Relaxed structures from a DFT study of the reaction N2H4 → NH2* + NH2* (dissociative adsorption) on bare Ru(0001)

They can include metastable forms and reference structures, such as a clean host or a free molecule. Learned potentials proposed many of the starting structures, and made any amorphous part.

A slab (H4N2Ru64), relaxed in r2SCAN+rVV10 with the first 32 atoms held:
70
Lattice="10.788 0 0 -5.394 9.3427 0 0 0 22.5" pbc="T T F"
Ru 0 1.557 6
Ru 2.697 1.557 6
Ru 5.394 1.557 6
Ru 8.091 1.557 6
Ru -1.348 3.893 6
Ru 1.349 3.893 6
Ru 4.046 3.893 6
Ru 6.743 3.893 6
Ru -2.697 6.229 6
Ru 0 6.229 6
Ru 2.697 6.229 6
Ru 5.394 6.229 6
Ru -4.045 8.564 6
Ru -1.348 8.564 6
Ru 1.349 8.564 6
Ru 4.046 8.564 6
Ru 1.349 0.779 8.126
Ru 4.045 0.779 8.126
Ru 6.743 0.779 8.126
Ru 9.44 0.779 8.126
Ru 0 3.114 8.126
Ru 2.697 3.114 8.126
Ru 5.394 3.114 8.126
Ru 8.091 3.114 8.126
Ru -1.348 5.45 8.126
Ru 1.349 5.45 8.126
Ru 4.046 5.45 8.126
Ru 6.743 5.45 8.126
Ru -2.697 7.786 8.126
Ru 0 7.786 8.126
Ru 2.697 7.786 8.126
Ru 5.394 7.786 8.126
Ru 5.392 1.557 10.25
Ru -1.347 3.894 10.248
Ru -2.696 6.233 10.247
Ru -0.006 6.226 10.238
Ru 2.697 6.227 10.247
Ru 1.344 8.567 10.249
Ru -0.003 1.561 10.251
Ru 2.697 1.559 10.262
Ru 8.087 1.556 10.255
Ru 1.353 3.89 10.258
Ru 4.044 3.894 10.25
Ru 6.738 3.892 10.254
Ru 5.387 6.228 10.255
Ru -4.044 8.564 10.252
Ru -1.353 8.572 10.258
Ru 4.048 8.569 10.254
Ru 1.346 0.784 12.305
Ru 4.036 0.8 12.305
Ru 6.749 0.793 12.304
Ru 9.432 0.783 12.305
Ru -0.009 3.103 12.299
Ru 2.707 3.1 12.305
Ru 5.388 3.113 12.311
Ru 8.092 3.117 12.304
Ru -1.402 5.428 12.279
Ru 1.339 5.467 12.346
Ru 4.056 5.456 12.304
Ru 6.74 5.453 12.304
Ru -2.714 7.785 12.3
Ru 0.002 7.773 12.346
Ru 2.746 7.818 12.278
Ru 5.393 7.782 12.305
N 0.967 5.947 14.451
N 0.379 7.293 14.451
H 0.257 5.291 14.775
H 1.085 7.949 14.782
H 1.771 5.912 15.075
H -0.43 7.326 15.069

A slab (H4N2Ru64), relaxed in r2SCAN+rVV10 with the first 32 atoms held:
70
Lattice="10.788 0 0 -5.394 9.3427 0 0 0 22.5" pbc="T T F"
Ru 0 1.557 6
Ru 2.697 1.557 6
Ru 5.394 1.557 6
Ru 8.091 1.557 6
Ru -1.348 3.893 6
Ru 1.349 3.893 6
Ru 4.046 3.893 6
Ru 6.743 3.893 6
Ru -2.697 6.229 6
Ru 0 6.229 6
Ru 2.697 6.229 6
Ru 5.394 6.229 6
Ru -4.045 8.564 6
Ru -1.348 8.564 6
Ru 1.349 8.564 6
Ru 4.046 8.564 6
Ru 1.349 0.779 8.126
Ru 4.045 0.779 8.126
Ru 6.743 0.779 8.126
Ru 9.44 0.779 8.126
Ru 0 3.114 8.126
Ru 2.697 3.114 8.126
Ru 5.394 3.114 8.126
Ru 8.091 3.114 8.126
Ru -1.348 5.45 8.126
Ru 1.349 5.45 8.126
Ru 4.046 5.45 8.126
Ru 6.743 5.45 8.126
Ru -2.697 7.786 8.126
Ru 0 7.786 8.126
Ru 2.697 7.786 8.126
Ru 5.394 7.786 8.126
Ru -1.348 3.895 10.246
Ru 1.347 3.893 10.249
Ru 4.043 3.895 10.247
Ru -4.047 8.566 10.248
Ru 1.347 8.564 10.245
Ru -0.002 1.558 10.255
Ru 2.695 1.559 10.255
Ru 5.394 1.559 10.254
Ru 8.088 1.558 10.254
Ru 6.74 3.892 10.254
Ru -2.699 6.229 10.255
Ru -0.003 6.23 10.255
Ru 2.695 6.229 10.254
Ru 5.392 6.229 10.255
Ru -1.35 8.564 10.255
Ru 4.043 8.566 10.256
Ru 1.346 0.785 12.303
Ru 4.045 0.781 12.305
Ru 6.739 0.771 12.306
Ru 9.434 0.783 12.305
Ru -0.017 3.098 12.293
Ru 2.706 3.097 12.294
Ru 5.385 3.12 12.307
Ru 8.095 3.119 12.306
Ru 6.739 5.449 12.306
Ru -1.376 5.451 12.296
Ru 4.067 5.453 12.297
Ru -2.695 7.786 12.303
Ru -0.016 7.808 12.296
Ru 2.708 7.808 12.296
Ru 5.386 7.784 12.303
Ru 1.347 5.45 12.37
N 1.358 5.474 14.546
H 0.515 5.947 14.865
H 2.132 6.061 14.852
H 0.689 3.658 14.989
H 2.297 3.782 14.99
N 1.451 4.25 15.326

A slab (H4N2Ru64), relaxed in r2SCAN+rVV10 with the first 32 atoms held:
70
Lattice="10.788 0 0 -5.394 9.3427 0 0 0 22.5" pbc="T T F"
Ru 0 1.557 6
Ru 2.697 1.557 6
Ru 5.394 1.557 6
Ru 8.091 1.557 6
Ru -1.348 3.893 6
Ru 1.349 3.893 6
Ru 4.046 3.893 6
Ru 6.743 3.893 6
Ru -2.697 6.229 6
Ru 0 6.229 6
Ru 2.697 6.229 6
Ru 5.394 6.229 6
Ru -4.045 8.564 6
Ru -1.348 8.564 6
Ru 1.349 8.564 6
Ru 4.046 8.564 6
Ru 1.349 0.779 8.126
Ru 4.045 0.779 8.126
Ru 6.743 0.779 8.126
Ru 9.44 0.779 8.126
Ru 0 3.114 8.126
Ru 2.697 3.114 8.126
Ru 5.394 3.114 8.126
Ru 8.091 3.114 8.126
Ru -1.348 5.45 8.126
Ru 1.349 5.45 8.126
Ru 4.046 5.45 8.126
Ru 6.743 5.45 8.126
Ru -2.697 7.786 8.126
Ru 0 7.786 8.126
Ru 2.697 7.786 8.126
Ru 5.394 7.786 8.126
Ru -1.353 3.894 10.247
Ru 1.351 3.895 10.25
Ru -0.002 6.234 10.238
Ru -1.352 8.561 10.247
Ru 1.349 8.563 10.247
Ru -0.002 1.553 10.253
Ru 2.694 1.563 10.255
Ru 5.392 1.562 10.254
Ru 8.09 1.562 10.255
Ru 4.044 3.894 10.25
Ru 6.741 3.893 10.25
Ru -2.706 6.228 10.258
Ru 2.701 6.228 10.258
Ru 5.392 6.228 10.262
Ru -4.044 8.563 10.251
Ru 4.041 8.564 10.252
Ru 1.349 0.783 12.305
Ru 4.041 0.776 12.305
Ru 6.74 0.78 12.304
Ru 9.431 0.78 12.306
Ru -0.003 3.055 12.278
Ru 2.7 3.1 12.304
Ru 5.391 3.12 12.311
Ru 8.086 3.104 12.303
Ru -1.337 5.449 12.345
Ru 4.062 5.449 12.305
Ru 6.719 5.447 12.305
Ru 1.331 5.456 12.347
Ru -2.709 7.8 12.299
Ru 0.003 7.844 12.279
Ru 2.699 7.799 12.3
Ru 5.393 7.786 12.305
N 0.722 5.352 14.453
N -0.733 5.547 14.451
H -0.923 6.504 14.748
H 0.912 4.398 14.757
H -1.182 4.897 15.095
H 1.169 6.007 15.093

A slab (H4N2Ru64), relaxed in r2SCAN+rVV10 with the first 32 atoms held:
70
Lattice="10.788 0 0 -5.394 9.3427 0 0 0 22.5" pbc="T T F"
Ru 0 1.557 6
Ru 2.697 1.557 6
Ru 5.394 1.557 6
Ru 8.091 1.557 6
Ru -1.348 3.893 6
Ru 1.348 3.893 6
Ru 4.045 3.893 6
Ru 6.743 3.893 6
Ru -2.697 6.228 6
Ru 0 6.228 6
Ru 2.697 6.228 6
Ru 5.394 6.228 6
Ru -4.045 8.564 6
Ru -1.348 8.564 6
Ru 1.348 8.564 6
Ru 4.045 8.564 6
Ru 1.348 0.779 8.126
Ru 4.045 0.779 8.126
Ru 6.743 0.779 8.126
Ru 9.44 0.779 8.126
Ru 0 3.114 8.126
Ru 2.697 3.114 8.126
Ru 5.394 3.114 8.126
Ru 8.091 3.114 8.126
Ru -1.348 5.45 8.126
Ru 1.348 5.45 8.126
Ru 4.045 5.45 8.126
Ru 6.743 5.45 8.126
Ru -2.697 7.786 8.126
Ru 0 7.786 8.126
Ru 2.697 7.786 8.126
Ru 5.394 7.786 8.126
Ru -1.349 3.894 10.249
Ru 4.04 3.894 10.247
Ru -0.003 6.226 10.25
Ru 2.7 6.228 10.238
Ru 5.39 6.233 10.247
Ru 1.347 8.569 10.247
Ru -0.005 1.56 10.263
Ru 2.694 1.562 10.252
Ru 5.395 1.556 10.255
Ru 8.089 1.558 10.25
Ru 1.342 3.889 10.258
Ru 6.743 3.893 10.254
Ru -2.695 6.229 10.255
Ru -4.051 8.563 10.251
Ru -1.354 8.568 10.253
Ru 4.044 8.573 10.259
Ru 1.344 0.782 12.305
Ru 4.045 0.784 12.305
Ru 6.729 0.791 12.304
Ru 9.442 0.8 12.306
Ru -0.015 3.101 12.306
Ru 2.701 3.104 12.3
Ru 5.391 3.116 12.304
Ru 8.09 3.114 12.31
Ru 4.088 5.421 12.279
Ru -1.369 5.455 12.303
Ru 1.355 5.463 12.347
Ru 6.736 5.456 12.305
Ru -2.701 7.783 12.305
Ru -0.056 7.818 12.279
Ru 2.684 7.776 12.346
Ru 5.406 7.788 12.299
N 1.577 6.036 14.452
N 2.457 7.211 14.452
H 0.654 6.331 14.771
H 3.381 6.914 14.764
H 1.939 5.321 15.081
H 2.099 7.925 15.084

A slab (H4N2Ru64), relaxed in r2SCAN+rVV10 with the first 32 atoms held:
70
Lattice="10.788 0 0 -5.394 9.3427 0 0 0 22.5" pbc="T T F"
Ru 0 1.557 6
Ru 2.697 1.557 6
Ru 5.394 1.557 6
Ru 8.091 1.557 6
Ru -1.348 3.893 6
Ru 1.349 3.893 6
Ru 4.046 3.893 6
Ru 6.743 3.893 6
Ru -2.697 6.229 6
Ru 0 6.229 6
Ru 2.697 6.229 6
Ru 5.394 6.229 6
Ru -4.045 8.564 6
Ru -1.348 8.564 6
Ru 1.349 8.564 6
Ru 4.046 8.564 6
Ru 1.349 0.779 8.126
Ru 4.045 0.779 8.126
Ru 6.743 0.779 8.126
Ru 9.44 0.779 8.126
Ru 0 3.114 8.126
Ru 2.697 3.114 8.126
Ru 5.394 3.114 8.126
Ru 8.091 3.114 8.126
Ru -1.348 5.45 8.126
Ru 1.349 5.45 8.126
Ru 4.046 5.45 8.126
Ru 6.743 5.45 8.126
Ru -2.697 7.786 8.126
Ru 0 7.786 8.126
Ru 2.697 7.786 8.126
Ru 5.394 7.786 8.126
Ru 5.39 1.561 10.249
Ru -1.354 3.896 10.249
Ru 4.048 3.897 10.249
Ru -2.707 6.223 10.248
Ru -0.002 6.212 10.241
Ru 2.696 6.212 10.24
Ru 5.399 6.222 10.247
Ru -1.35 8.561 10.25
Ru 4.044 8.562 10.25
Ru -0.001 1.545 10.254
Ru 2.693 1.545 10.253
Ru 8.09 1.561 10.25
Ru 1.347 3.912 10.266
Ru 6.741 3.894 10.25
Ru -4.047 8.564 10.251
Ru 1.347 8.551 10.254
Ru 1.348 0.756 12.307
Ru 4.046 0.771 12.299
Ru 6.739 0.795 12.298
Ru 9.431 0.771 12.298
Ru -0.004 3.053 12.281
Ru 2.694 3.052 12.28
Ru 5.403 3.101 12.304
Ru 8.077 3.102 12.304
Ru -1.312 5.446 12.338
Ru 4.002 5.448 12.34
Ru 6.738 5.437 12.3
Ru -2.711 7.786 12.296
Ru 0.009 7.839 12.283
Ru 2.685 7.838 12.284
Ru 5.404 7.784 12.295
Ru 1.344 5.421 12.581
N -0.162 5.434 14.059
N 2.852 5.443 14.06
H 2.87 6.271 14.649
H -0.201 4.618 14.663
H 2.891 4.628 14.666
H -0.179 6.261 14.651

A slab (H4N2Ru64), relaxed in r2SCAN+rVV10 with the first 32 atoms held:
70
Lattice="10.788 0 0 -5.394 9.3427 0 0 0 22.5" pbc="T T F"
Ru 0 1.557 6
Ru 2.697 1.557 6
Ru 5.394 1.557 6
Ru 8.091 1.557 6
Ru -1.348 3.893 6
Ru 1.349 3.893 6
Ru 4.046 3.893 6
Ru 6.743 3.893 6
Ru -2.697 6.229 6
Ru 0 6.229 6
Ru 2.697 6.229 6
Ru 5.394 6.229 6
Ru -4.045 8.564 6
Ru -1.348 8.564 6
Ru 1.349 8.564 6
Ru 4.046 8.564 6
Ru 1.349 0.779 8.126
Ru 4.045 0.779 8.126
Ru 6.743 0.779 8.126
Ru 9.44 0.779 8.126
Ru 0 3.114 8.126
Ru 2.697 3.114 8.126
Ru 5.394 3.114 8.126
Ru 8.091 3.114 8.126
Ru -1.348 5.45 8.126
Ru 1.349 5.45 8.126
Ru 4.046 5.45 8.126
Ru 6.743 5.45 8.126
Ru -2.697 7.786 8.126
Ru 0 7.786 8.126
Ru 2.697 7.786 8.126
Ru 5.394 7.786 8.126
Ru -0.012 1.555 10.247
Ru 5.393 1.556 10.249
Ru 8.089 1.558 10.249
Ru -1.35 3.889 10.25
Ru 1.332 3.902 10.241
Ru 6.743 3.894 10.25
Ru 2.681 6.239 10.24
Ru 1.351 8.568 10.249
Ru 4.041 8.576 10.247
Ru 2.691 1.56 10.25
Ru 4.031 3.901 10.254
Ru -2.709 6.237 10.253
Ru 0.013 6.221 10.266
Ru 5.388 6.232 10.25
Ru -4.049 8.566 10.25
Ru -1.362 8.571 10.253
Ru 1.339 0.771 12.295
Ru 4.037 0.789 12.299
Ru 6.732 0.798 12.304
Ru 9.424 0.788 12.299
Ru 2.743 3.1 12.283
Ru 5.403 3.11 12.298
Ru 8.069 3.114 12.304
Ru 0.013 3.152 12.34
Ru 4.081 5.417 12.283
Ru -1.408 5.484 12.28
Ru 6.729 5.453 12.299
Ru -2.722 7.8 12.306
Ru -0.058 7.821 12.28
Ru 2.671 7.756 12.339
Ru 5.396 7.798 12.295
Ru 1.322 5.465 12.582
N 0.578 4.154 14.059
N 2.085 6.767 14.059
H 1.283 3.722 14.652
H -0.149 4.529 14.663
H 2.81 6.372 14.652
H 1.395 7.208 14.662

A slab (H4N2Ru64), relaxed in r2SCAN+rVV10 with the first 32 atoms held:
70
Lattice="10.788 0 0 -5.394 9.3427 0 0 0 22.5" pbc="T T F"
Ru 0 1.557 6
Ru 2.697 1.557 6
Ru 5.394 1.557 6
Ru 8.091 1.557 6
Ru -1.348 3.893 6
Ru 1.349 3.893 6
Ru 4.046 3.893 6
Ru 6.743 3.893 6
Ru -2.697 6.229 6
Ru 0 6.229 6
Ru 2.697 6.229 6
Ru 5.394 6.229 6
Ru -4.045 8.564 6
Ru -1.348 8.564 6
Ru 1.349 8.564 6
Ru 4.046 8.564 6
Ru 1.349 0.779 8.126
Ru 4.045 0.779 8.126
Ru 6.743 0.779 8.126
Ru 9.44 0.779 8.126
Ru 0 3.114 8.126
Ru 2.697 3.114 8.126
Ru 5.394 3.114 8.126
Ru 8.091 3.114 8.126
Ru -1.348 5.45 8.126
Ru 1.349 5.45 8.126
Ru 4.046 5.45 8.126
Ru 6.743 5.45 8.126
Ru -2.697 7.786 8.126
Ru 0 7.786 8.126
Ru 2.697 7.786 8.126
Ru 5.394 7.786 8.126
Ru -1.335 3.895 10.248
Ru 1.356 3.888 10.245
Ru 6.732 3.901 10.25
Ru -2.7 6.226 10.244
Ru 0.01 6.226 10.248
Ru 5.384 6.225 10.246
Ru -4.05 8.559 10.247
Ru -1.344 8.573 10.245
Ru 1.334 8.57 10.249
Ru 8.09 1.546 10.255
Ru -0.002 1.561 10.25
Ru 2.7 1.561 10.258
Ru 5.395 1.557 10.253
Ru 4.045 3.896 10.252
Ru 2.694 6.215 10.257
Ru 4.059 8.572 10.255
Ru 1.347 0.787 12.301
Ru 4.051 0.788 12.301
Ru 6.742 0.788 12.306
Ru 9.455 0.785 12.305
Ru 0.008 3.096 12.3
Ru 2.7 3.119 12.305
Ru 5.385 3.105 12.307
Ru 8.085 3.054 12.267
Ru -1.423 5.429 12.329
Ru 4.066 5.445 12.305
Ru -2.703 7.841 12.277
Ru 2.744 7.812 12.267
Ru 5.406 7.793 12.298
Ru 6.764 5.446 12.366
Ru 1.335 5.488 12.366
Ru 0.03 7.761 12.364
N -2.696 5.395 14.016
N 0.775 6.676 14.014
H 8.069 4.575 14.615
H -2.735 6.217 14.613
H 0.079 6.253 14.62
H 1.494 7.09 14.602

A slab (H4N2Ru64), relaxed in r2SCAN+rVV10 with the first 32 atoms held:
70
Lattice="10.788 0 0 -5.394 9.3427 0 0 0 22.5" pbc="T T F"
Ru 0 1.557 6
Ru 2.697 1.557 6
Ru 5.394 1.557 6
Ru 8.091 1.557 6
Ru -1.348 3.893 6
Ru 1.348 3.893 6
Ru 4.045 3.893 6
Ru 6.743 3.893 6
Ru -2.697 6.228 6
Ru 0 6.228 6
Ru 2.697 6.228 6
Ru 5.394 6.228 6
Ru -4.045 8.564 6
Ru -1.348 8.564 6
Ru 1.348 8.564 6
Ru 4.045 8.564 6
Ru 1.348 0.779 8.126
Ru 4.045 0.779 8.126
Ru 6.743 0.779 8.126
Ru 9.44 0.779 8.126
Ru 0 3.114 8.126
Ru 2.697 3.114 8.126
Ru 5.394 3.114 8.126
Ru 8.091 3.114 8.126
Ru -1.348 5.45 8.126
Ru 1.348 5.45 8.126
Ru 4.045 5.45 8.126
Ru 6.743 5.45 8.126
Ru -2.697 7.786 8.126
Ru 0 7.786 8.126
Ru 2.697 7.786 8.126
Ru 5.394 7.786 8.126
Ru -0.008 1.559 10.248
Ru 8.081 1.555 10.246
Ru -1.354 3.894 10.245
Ru 1.355 3.897 10.245
Ru 6.742 3.884 10.25
Ru -2.69 6.243 10.248
Ru 0.002 6.24 10.248
Ru 2.693 6.217 10.25
Ru -1.352 8.576 10.244
Ru 2.699 1.561 10.258
Ru 5.395 1.558 10.252
Ru 4.044 3.897 10.253
Ru 5.382 6.238 10.256
Ru -4.045 8.564 10.25
Ru 1.333 8.573 10.257
Ru 4.057 8.576 10.255
Ru 1.352 0.779 12.301
Ru 4.048 0.784 12.305
Ru 6.747 0.804 12.306
Ru 9.448 0.79 12.298
Ru 0.042 3.085 12.277
Ru 2.704 3.119 12.301
Ru 5.378 3.117 12.308
Ru -1.407 5.401 12.329
Ru 4.051 5.451 12.305
Ru 6.684 5.481 12.268
Ru -2.712 7.806 12.3
Ru 2.739 7.818 12.267
Ru 5.404 7.802 12.306
Ru 8.094 3.141 12.367
Ru 1.338 5.495 12.366
Ru 0.022 7.764 12.363
N -2.079 4.318 14.015
N 0.773 6.684 14.013
H -1.389 3.872 14.613
H 7.987 4.709 14.613
H 0.059 6.291 14.619
H 1.49 7.101 14.601
